Relaxed surfaces of RuBi2Y9Se6 (R-3)

Miller indices refer to the conventional cell with roughly a = 7.2 Å, c = 30.4 Å. A slab's termination, or an adsorbate's site, needn't be the most stable one. Unless it was free, the lattice is the bulk crystal's, which may come from another functional.

A (2-1-16) slab with N added as an adsorbate (6 Bi, 1 N, 3 Ru, 18 Se and 27 Y atoms), relaxed in RPBE with the first 35 atoms held:
55
Lattice="12.734 0 0 4.2447 12.6849 0 0 0 21.7559" pbc="T T F"
Bi 6.397 10.436 6.079
Bi 10.698 10.44 6.145
Se 2.148 6.151 6.517
Ru 14.635 10.372 6.486
Y 16.473 12.123 6.477
Se 10.619 2.13 6.566
Se 2.206 2.201 6.629
Se 10.649 6.121 6.588
Se 6.361 6.192 6.586
Se 6.438 2.141 6.665
Y 4.046 8.439 6.726
Y 8.523 8.151 6.781
Y 12.775 8.176 6.848
Y 12.874 12.631 6.782
Y 12.789 4.16 6.92
Y 4.256 0.029 7.025
Y 4.287 4.207 6.969
Y 8.501 4.174 6.978
Y 14.799 10.343 9.221
Bi 4.273 12.579 9.45
Se 8.5 8.22 9.544
Se 4.293 8.351 9.527
Y 6.577 10.469 9.512
Se 12.825 4.176 9.644
Y 6.367 6.244 9.628
Y 10.592 6.199 9.64
Y 2.142 6.289 9.616
Se 12.643 8.312 9.612
Y 10.368 10.524 9.577
Ru 8.489 12.586 9.628
Y 2.366 1.964 9.678
Y 6.157 2.019 9.744
Se 8.441 4.137 9.728
Se 4.234 4.268 9.712
Bi 12.706 12.594 9.806
Y 10.737 2.156 10.314
Y 8.45 12.442 12.238
Y 8.451 8.245 12.284
Y 4.252 8.325 12.28
Y 12.686 8.355 12.339
Y 12.812 4.414 12.422
N 9.799 2.237 12.488
Y 8.564 4.019 12.532
Y 4.158 4.322 12.482
Y 4.261 12.331 12.475
Se 6.383 10.27 12.638
Se 10.529 10.267 12.644
Se 6.33 6.295 12.675
Se 10.588 6.287 12.734
Se 14.868 6.432 12.689
Y 8.841 0.35 12.788
Se 14.829 10.374 12.751
Ru 11.777 2.044 12.892
Bi 1.976 2.029 13.213
Bi 6.226 2.031 13.249

A (2-1-16) slab with N added as an adsorbate (6 Bi, 1 N, 3 Ru, 18 Se and 27 Y atoms), relaxed in RPBE with the first 35 atoms held:
55
Lattice="12.734 0 0 4.2447 12.6849 0 0 0 21.7559" pbc="T T F"
Bi 6.397 10.436 6.079
Bi 10.698 10.44 6.145
Se 2.148 6.151 6.517
Ru 14.635 10.372 6.486
Y 16.473 12.123 6.477
Se 10.619 2.13 6.566
Se 2.206 2.201 6.629
Se 10.649 6.121 6.588
Se 6.361 6.192 6.586
Se 6.438 2.141 6.665
Y 4.046 8.439 6.726
Y 8.523 8.151 6.781
Y 12.775 8.176 6.848
Y 12.874 12.631 6.782
Y 12.789 4.16 6.92
Y 4.256 0.029 7.025
Y 4.287 4.207 6.969
Y 8.501 4.174 6.978
Y 14.799 10.343 9.221
Bi 4.273 12.579 9.45
Se 8.5 8.22 9.544
Se 4.293 8.351 9.527
Y 6.577 10.469 9.512
Se 12.825 4.176 9.644
Y 6.367 6.244 9.628
Y 10.592 6.199 9.64
Y 2.142 6.289 9.616
Se 12.643 8.312 9.612
Y 10.368 10.524 9.577
Ru 8.489 12.586 9.628
Y 2.366 1.964 9.678
Y 6.157 2.019 9.744
Se 8.441 4.137 9.728
Se 4.234 4.268 9.712
Bi 12.706 12.594 9.806
Y 10.681 2.264 9.654
Ru 9.176 1.47 11.904
Y 8.407 12.412 12.22
N 10.853 2.695 12.278
Y 8.392 8.155 12.283
Y 12.831 8.216 12.328
Y 4.28 8.269 12.284
Y 11.779 0.602 12.434
Y 12.534 4.099 12.385
Y 8.917 4.081 12.507
Y 4.23 4.2 12.481
Se 10.477 10.116 12.64
Se 6.41 10.194 12.557
Se 6.344 6.198 12.675
Se 2.154 6.254 12.672
Se 10.679 6.324 12.782
Se 14.887 10.28 12.789
Y 12.571 12.005 12.967
Bi 1.981 1.943 13.078
Bi 6.484 1.949 13.157

A (2-1-16) slab (6 Bi, 3 Ru, 18 Se and 27 Y atoms), relaxed in RPBE with the first 35 atoms held:
54
Lattice="12.734 0 0 4.2447 12.6849 0 0 0 21.7559" pbc="T T F"
Bi 6.397 10.436 6.079
Bi 10.698 10.44 6.145
Se 2.148 6.151 6.517
Ru 14.635 10.372 6.486
Y 16.473 12.123 6.477
Se 10.619 2.13 6.566
Se 2.206 2.201 6.629
Se 10.649 6.121 6.588
Se 6.361 6.192 6.586
Se 6.438 2.141 6.665
Y 4.046 8.439 6.726
Y 8.523 8.151 6.781
Y 12.775 8.176 6.848
Y 12.874 12.631 6.782
Y 12.789 4.16 6.92
Y 4.256 0.029 7.025
Y 4.287 4.207 6.969
Y 8.501 4.174 6.978
Y 14.799 10.343 9.221
Bi 4.273 12.579 9.45
Se 8.5 8.22 9.544
Se 4.293 8.351 9.527
Y 6.577 10.469 9.512
Se 12.825 4.176 9.644
Y 6.367 6.244 9.628
Y 10.592 6.199 9.64
Y 2.142 6.289 9.616
Se 12.643 8.312 9.612
Y 10.368 10.524 9.577
Ru 8.489 12.586 9.628
Y 2.366 1.964 9.678
Y 6.157 2.019 9.744
Se 8.441 4.137 9.728
Se 4.234 4.268 9.712
Bi 12.706 12.594 9.806
Y 10.671 2.142 10.037
Y 8.477 12.465 12.23
Y 4.233 8.316 12.279
Y 8.433 8.288 12.287
Y 12.691 8.335 12.336
Y 12.682 4.316 12.408
Y 8.727 4.022 12.537
Y 4.209 4.333 12.475
Y 16.852 12.526 12.471
Se 6.295 10.348 12.594
Se 10.528 10.285 12.623
Se 6.368 6.293 12.666
Se 10.586 6.348 12.736
Se 14.817 6.366 12.666
Se 14.85 10.356 12.692
Y 8.987 0.353 12.781
Ru 10.843 2.111 12.771
Bi 2.022 2.051 13.103
Bi 6.342 2.055 13.167
